Relaxed crystal structures

Cs2K2BeP2 (R-3m), relaxed in LAK:
{"group": "R-3m", "cell": {"a": 5.684, "c": 27.652}, "sites": [["Cs", "6c", 0, 0, 0.2073], ["K", "6c", 0, 0, 0.3721], ["Be", "3a", 0, 0, 0], ["P", "6c", 0, 0, 0.0718]]}

K4BeP2 (R-3m), relaxed in LAK:
{"group": "R-3m", "cell": {"a": 5.543, "c": 25.088}, "sites": [["K", "6c", 0, 0, 0.2082], ["K", "6c", 0, 0, 0.378], ["Be", "3a", 0, 0, 0], ["P", "6c", 0, 0, 0.0791]]}

Li4SrP2 (R-3m), relaxed in LAK:
{"group": "R-3m", "cell": {"a": 4.282, "c": 23.59}, "sites": [["Li", "6c", 0, 0, 0.1376], ["Li", "6c", 0, 0, 0.4295], ["Sr", "3a", 0, 0, 0], ["P", "6c", 0, 0, 0.2452]]}

Na2Li2SrP2 (R-3m), relaxed in LAK:
{"group": "R-3m", "cell": {"a": 4.438, "c": 25.525}, "sites": [["Na", "6c", 0, 0, 0.1351], ["Li", "6c", 0, 0, 0.4148], ["Sr", "3a", 0, 0, 0], ["P", "6c", 0, 0, 0.254]]}

Na4SrP2 (R-3m), relaxed in LAK:
{"group": "R-3m", "cell": {"a": 4.8, "c": 24.698}, "sites": [["Na", "6c", 0, 0, 0.1376], ["Na", "6c", 0, 0, 0.4114], ["Sr", "3a", 0, 0, 0], ["P", "6c", 0, 0, 0.2558]]}

Na4BaP2 (R-3m), relaxed in LAK:
{"group": "R-3m", "cell": {"a": 4.858, "c": 25.83}, "sites": [["Na", "6c", 0, 0, 0.138], ["Na", "6c", 0, 0, 0.4211], ["Ba", "3a", 0, 0, 0], ["P", "6c", 0, 0, 0.2509]]}
